Relaxed structures: Cmc21 K2Se3(100) on P-3m1 La2O2S(01-11)

2 cells of K2Se3(100) on 5 of La2O2S(01-11), with [01-1] along [5-1-4-3]; the film is strained by +2.5% and −2.5% in the plane and +0.3% along its normal. The learned potential PET-MAD placed the film on the substrate, for up to three pairs of terminations. DFT then relaxed up to 6 Å on each side of the interface, with the rest of the substrate held and the rest of the film rigid, and the same atoms of each slab alone.

The interface (48 K, 60 La, 60 O, 30 S and 72 Se atoms), relaxed in r2SCAN+rVV10:
270
Lattice="-10.106 -7.7653 0 10.106 -7.7653 0 0 0 56" pbc="T T F"
O -4.046 -12.027 7.156
O -0.003 -12.028 7.156
O 4.039 -12.028 7.156
O -2.024 -4.262 7.156
O 2.018 -4.262 7.156
S -0.003 -15.466 7.74
La -2.027 -13.11 7.69
La 2.016 -13.11 7.69
S -6.066 -7.701 7.74
S -2.024 -7.701 7.74
S 2.019 -7.701 7.74
S 6.061 -7.701 7.74
La -4.048 -5.344 7.69
La -0.005 -5.344 7.69
La 4.037 -5.344 7.69
La -4.045 -9.938 8.106
La -0.002 -9.938 8.106
La 4.04 -9.938 8.106
La -2.024 -2.172 8.106
La 2.019 -2.173 8.106
O -2.022 -10.972 8.857
O 2.02 -10.972 8.857
O -4.043 -3.207 8.857
O -0.001 -3.207 8.857
O 4.042 -3.207 8.857
O -2.023 -13.623 10.028
O 2.02 -13.623 10.028
O -4.044 -5.858 10.028
O -0.002 -5.858 10.028
O 4.041 -5.858 10.028
La -0.003 -14.721 10.759
La -6.066 -6.956 10.759
La -2.024 -6.956 10.759
La 2.018 -6.956 10.759
La 6.061 -6.956 10.759
S -8.087 -9.218 10.968
S -4.045 -9.218 10.968
S -0.002 -9.218 10.968
S 4.04 -9.218 10.968
S 8.082 -9.218 10.968
La -2.022 -11.485 11.156
La 2.02 -11.485 11.156
La -4.043 -3.719 11.156
La -0.001 -3.719 11.156
La 4.041 -3.719 11.156
O 0 -12.569 11.867
O -6.064 -4.803 11.867
O -2.021 -4.803 11.867
O 2.021 -4.803 11.867
O 6.064 -4.803 11.867
O 0 -15.21 13.148
O -6.064 -7.444 13.148
O -2.021 -7.444 13.148
O 2.021 -7.444 13.148
O 6.064 -7.445 13.148
La -8.085 -8.537 13.903
La -4.042 -8.537 13.903
La 0 -8.537 13.903
La 4.042 -8.537 13.903
La 8.085 -8.537 13.903
S -6.064 -10.796 14.07
S -2.021 -10.796 14.07
S 2.021 -10.796 14.07
S 6.064 -10.796 14.07
S 0 -3.03 14.07
La 0 -13.055 14.236
La -6.064 -5.289 14.236
La -2.021 -5.289 14.236
La 2.021 -5.289 14.236
La 6.064 -5.289 14.236
O -8.085 -6.382 14.992
O -4.042 -6.382 14.992
O 0 -6.382 14.992
O 4.042 -6.382 14.992
O 8.085 -6.382 14.992
O -8.085 -9.023 16.272
O -4.042 -9.023 16.272
O 0 -9.023 16.272
O 4.042 -9.023 16.272
O 8.085 -9.023 16.272
La -6.064 -10.115 17.028
La -2.021 -10.115 17.028
La 2.021 -10.115 17.028
La 6.064 -10.115 17.028
La 0 -2.35 17.028
S -4.042 -12.374 17.195
S 0 -12.374 17.195
S 4.042 -12.374 17.195
S -2.021 -4.609 17.195
S 2.021 -4.609 17.195
La -8.085 -6.868 17.361
La -4.042 -6.868 17.361
La 0 -6.868 17.361
La 4.042 -6.868 17.361
La 8.085 -6.868 17.361
O -6.064 -7.96 18.117
O -2.021 -7.96 18.117
O 2.021 -7.96 18.117
O 6.064 -7.96 18.117
O 0 -0.195 18.117
O -6.067 -10.582 19.395
O -2.03 -10.588 19.395
O 2.04 -10.579 19.398
O 6.053 -10.578 19.399
O -0.001 -2.824 19.405
La -4.048 -11.679 20.133
La 0.004 -11.674 20.116
La 4.05 -11.687 20.136
La -2.031 -3.917 20.149
La 2.021 -3.919 20.136
S -2.027 -13.945 20.292
S 2.034 -13.944 20.31
S -4.057 -6.177 20.334
S 0.004 -6.172 20.324
S 4.042 -6.188 20.326
La -6.065 -8.444 20.514
La -2.031 -8.427 20.514
La 2.029 -8.441 20.509
La 6.055 -8.44 20.509
La 0.007 -0.676 20.517
O 0.006 -9.516 21.221
O -2.043 -1.744 21.239
O -4.049 -9.539 21.272
O 4.055 -9.53 21.294
O 2.027 -1.78 21.276
O -4.032 -12.219 22.443
O 0.003 -12.199 22.412
O 4.064 -12.189 22.461
O -2.07 -4.429 22.463
O 2.028 -4.446 22.451
La -2.012 -13.311 23.134
La 2.024 -13.234 23.215
La 0.006 -5.506 23.209
La 4.041 -5.461 23.249
La -4.069 -5.474 23.284
S -2.038 -7.674 23.45
S 0.029 -15.45 23.455
S -6.062 -7.764 23.527
La -4.014 -10.076 23.612
La -0.001 -10.065 23.569
La 4.039 -10.091 23.624
S 2.005 -7.769 23.555
La -2.055 -2.287 23.603
La 2.012 -2.326 23.615
S 6.053 -7.704 23.722
O -0.014 -3.42 24.126
O -2.006 -11.275 24.161
O 1.993 -11.087 24.162
O 4.077 -3.31 24.155
O -4.044 -3.367 24.315
Se -6.43 -6.128 25.8
Se 2.52 -6.078 25.902
Se -1.691 -9.964 26.217
Se -0.62 -2.134 26.297
Se 3.336 -12.145 27.585
K 1.715 -8.822 27.577
Se 3.221 -4.418 27.608
K -3.494 -3.106 27.631
K 0.005 -12.527 27.676
K -8.196 -8.473 27.732
K 5.255 -6.98 27.733
K 0.06 -4.869 27.834
Se -1.482 -8.295 27.965
Se 8.776 -8.316 27.953
K -4.696 -7.005 28.234
K -3.588 -10.922 28.402
Se 2.619 -13.349 29.523
Se 2.679 -5.594 29.614
Se -2.372 -13.455 29.845
Se -0.648 -9.55 29.807
Se -5.927 -9.521 29.842
Se 4.258 -9.488 29.779
Se -2.389 -5.61 29.826
Se -0.636 -1.712 29.898
K 0.138 -14.533 31.664
Se -1.937 -11.919 31.668
K 1.78 -10.661 31.666
K -3.098 -8.448 31.668
K 7.008 -8.448 31.668
Se -6.271 -8.019 31.665
Se 3.835 -8.019 31.665
K 0.138 -6.768 31.664
K -5.101 -4.558 31.666
K 5.005 -4.558 31.666
Se -1.937 -4.154 31.668
K 1.78 -2.896 31.666
Se -2.461 -13.327 33.53
Se -5.717 -9.415 33.527
Se 4.389 -9.416 33.527
Se -2.461 -5.562 33.53
Se 2.59 -13.32 33.626
Se -0.656 -9.415 33.629
Se 2.59 -5.555 33.626
Se -0.656 -1.65 33.629
K -0.048 -12.323 35.491
Se 3.116 -11.919 35.492
K -3.273 -10.661 35.49
K -8.151 -8.448 35.493
K 1.955 -8.448 35.493
Se -1.219 -8.019 35.49
Se 8.887 -8.019 35.49
K -4.915 -6.768 35.489
K 5.191 -6.768 35.489
K -0.048 -4.558 35.491
Se 3.116 -4.154 35.492
K -3.273 -2.896 35.49
Se -2.463 -13.32 37.45
Se 2.592 -13.327 37.355
Se -0.664 -9.416 37.352
Se -2.463 -5.555 37.45
Se 2.592 -5.562 37.355
Se -0.664 -1.65 37.352
Se -5.709 -9.415 37.453
Se 4.397 -9.415 37.453
K 0.138 -14.533 39.314
Se -1.937 -11.919 39.317
K 1.78 -10.661 39.315
K -3.098 -8.448 39.317
K 7.008 -8.448 39.317
Se -6.271 -8.019 39.314
Se 3.835 -8.019 39.314
K 0.138 -6.768 39.314
K -5.101 -4.558 39.315
K 5.005 -4.558 39.315
Se -1.937 -4.154 39.317
K 1.78 -2.896 39.315
Se -2.461 -13.327 41.179
Se -5.717 -9.415 41.176
Se 4.389 -9.416 41.176
Se -2.461 -5.562 41.179
Se 2.59 -13.32 41.275
Se -0.656 -9.415 41.278
Se 2.59 -5.555 41.275
Se -0.656 -1.65 41.278
K -0.048 -12.323 43.14
Se 3.116 -11.919 43.141
K -3.273 -10.661 43.14
K -8.151 -8.448 43.142
K 1.955 -8.448 43.142
Se -1.219 -8.019 43.139
Se 8.887 -8.019 43.139
K -4.915 -6.768 43.138
K 5.191 -6.768 43.138
K -0.048 -4.558 43.14
Se 3.116 -4.154 43.141
K -3.273 -2.896 43.14
Se 2.688 -13.354 45.021
Se -0.783 -9.457 45.015
Se 2.688 -5.589 45.021
Se -0.783 -1.691 45.015
Se -2.469 -13.341 45.072
Se -5.726 -9.468 45.067
Se 4.38 -9.468 45.067
Se -2.469 -5.576 45.072
K 0.261 -14.643 46.745
K 1.65 -10.762 46.741
K 0.261 -6.877 46.745
K 1.65 -2.997 46.741
Se -1.761 -12.085 46.978
Se -6.432 -8.202 46.967
Se 3.674 -8.202 46.967
Se -1.761 -4.319 46.978
K -3.241 -8.617 47.232
K 6.865 -8.617 47.232
K -4.959 -4.734 47.23
K 5.147 -4.734 47.23
Se -1.996 -13.57 48.785
Se -6.19 -9.685 48.776
Se 3.916 -9.686 48.776
Se -1.996 -5.805 48.785

The strained slab of Cmc21 K2Se3(100) alone (48 K and 72 Se atoms), relaxed in r2SCAN+rVV10:
120
Lattice="-10.106 -7.7653 0 10.106 -7.7653 0 0 0 35.84" pbc="T T F"
Se -1.109 -9.71 6.577
Se -7.168 -5.826 6.575
Se 2.938 -5.827 6.575
Se -1.109 -1.945 6.577
K 0.054 -12.53 8.096
K -8.329 -8.648 8.093
K 1.777 -8.648 8.093
K 0.054 -4.765 8.096
Se 3.237 -12.106 8.368
Se -1.403 -8.227 8.374
Se 8.703 -8.227 8.374
Se 3.237 -4.341 8.368
K -3.429 -10.775 8.59
K -4.847 -6.893 8.586
K 5.259 -6.893 8.586
K -3.429 -3.01 8.59
Se -2.41 -13.387 10.322
Se 2.528 -13.372 10.268
Se -5.869 -9.496 10.323
Se -0.693 -9.497 10.272
Se 4.237 -9.496 10.323
Se -2.41 -5.622 10.322
Se 2.528 -5.607 10.268
Se -0.694 -1.732 10.272
K 0.103 -14.545 12.182
Se -1.972 -11.93 12.185
K 1.745 -10.673 12.184
K -3.133 -8.46 12.186
K 6.973 -8.46 12.186
Se -6.306 -8.03 12.183
Se 3.8 -8.03 12.183
K 0.103 -6.779 12.182
K -5.136 -4.57 12.184
K 4.97 -4.57 12.184
Se -1.972 -4.165 12.185
K 1.745 -2.907 12.184
Se -2.496 -13.339 14.048
Se -5.752 -9.427 14.045
Se 4.355 -9.427 14.045
Se -2.496 -5.573 14.048
Se 2.555 -13.332 14.143
Se -0.691 -9.427 14.147
Se 2.555 -5.566 14.143
Se -0.691 -1.661 14.147
K -0.083 -12.335 16.009
Se 3.081 -11.93 16.01
K -3.308 -10.673 16.008
K -8.186 -8.46 16.01
K 1.92 -8.46 16.01
Se -1.253 -8.03 16.007
Se 8.853 -8.03 16.007
K -4.95 -6.779 16.007
K 5.156 -6.779 16.007
K -0.083 -4.57 16.009
Se 3.081 -4.165 16.01
K -3.308 -2.907 16.008
Se 2.557 -13.339 17.872
Se -0.698 -9.427 17.869
Se 2.557 -5.573 17.872
Se -0.699 -1.662 17.869
Se -2.498 -13.332 17.968
Se -5.744 -9.427 17.971
Se 4.362 -9.427 17.971
Se -2.498 -5.566 17.968
K 0.103 -14.545 19.831
Se -1.972 -11.93 19.835
K 1.745 -10.673 19.833
K -3.133 -8.46 19.835
K 6.973 -8.46 19.835
Se -6.306 -8.03 19.832
Se 3.8 -8.03 19.832
K 0.103 -6.779 19.831
K -5.136 -4.57 19.833
K 4.97 -4.57 19.833
Se -1.972 -4.165 19.835
K 1.745 -2.907 19.833
Se -2.496 -13.339 21.697
Se -5.752 -9.427 21.694
Se 4.355 -9.427 21.694
Se -2.496 -5.573 21.697
Se 2.555 -13.332 21.792
Se -0.691 -9.427 21.796
Se 2.555 -5.566 21.792
Se -0.691 -1.661 21.796
K -0.083 -12.335 23.658
Se 3.081 -11.93 23.659
K -3.308 -10.673 23.657
K -8.186 -8.46 23.66
K 1.92 -8.46 23.66
Se -1.253 -8.03 23.657
Se 8.853 -8.03 23.657
K -4.95 -6.779 23.656
K 5.156 -6.779 23.656
K -0.083 -4.57 23.658
Se 3.081 -4.165 23.659
K -3.308 -2.907 23.657
Se 2.653 -13.366 25.538
Se -0.818 -9.468 25.533
Se 2.653 -5.601 25.538
Se -0.818 -1.703 25.533
Se -2.503 -13.353 25.59
Se -5.761 -9.479 25.585
Se 4.345 -9.479 25.585
Se -2.504 -5.588 25.59
K 0.226 -14.654 27.263
K 1.615 -10.773 27.259
K 0.226 -6.889 27.263
K 1.615 -3.008 27.259
Se -1.796 -12.096 27.496
Se -6.467 -8.214 27.485
Se 3.639 -8.214 27.485
Se -1.796 -4.331 27.496
K -4.994 -4.745 27.748
K 5.112 -4.745 27.748
K -3.276 -8.628 27.75
K 6.83 -8.628 27.75
Se -2.031 -13.582 29.303
Se -6.225 -9.697 29.294
Se 3.881 -9.697 29.294
Se -2.031 -5.816 29.303
